Relaxed structures from a DFT study of gaseous VMe3; name: trimethylvanadium

They can include metastable forms and fragments. An ion may have rearranged or come apart. Learned potentials proposed many of the starting structures.

The neutral form of VMe3 (3 C, 9 H and 1 V atoms, triplet), relaxed in ωB97X-D3(BJ):
13
pbc="F F F"
V -0.027 0.022 -0.093
C -1.893 -0.699 0.376
H -1.909 -1.183 1.371
H -2.244 -1.441 -0.365
H -2.629 0.127 0.395
C 0.459 1.974 0.342
H -0.143 2.359 1.185
H 0.283 2.639 -0.526
H 1.525 2.067 0.622
C 1.428 -1.28 -0.731
H 1.874 -1.843 0.111
H 1.031 -2.016 -1.455
H 2.245 -0.727 -1.232

The cation of VMe3 (3 C, 9 H and 1 V atoms, charge +1, quartet), relaxed in ωB97X-D3(BJ):
13
pbc="F F F"
V -0.186 0.772 -0.989
C -0.852 -1.204 0.349
H -0.575 -1.073 1.404
H -1.555 -2.045 0.262
H -1.506 -0.321 0.097
C 0.433 2.241 0.257
H -0.369 3.005 0.31
H 1.328 2.729 -0.178
H 0.677 1.935 1.287
C 0.377 -1.439 -0.539
H 0.925 -2.334 -0.213
H 0.129 -1.612 -1.605
H 1.175 -0.653 -0.44

The anion of VMe3 (3 C, 9 H and 1 V atoms, charge -1, quartet), relaxed in ωB97X-D3(BJ):
13
pbc="F F F"
V -0.181 0.104 -0.407
C -1.877 -0.766 0.608
H -1.63 -1.092 1.64
H -2.27 -1.659 0.076
H -2.725 -0.051 0.693
C 0.455 2.043 0.301
H -0.393 2.757 0.385
H 1.198 2.513 -0.379
H 0.928 1.991 1.304
C 1.394 -1.261 -0.971
H 1.962 -1.637 -0.094
H 1.004 -2.155 -1.505
H 2.135 -0.786 -1.651
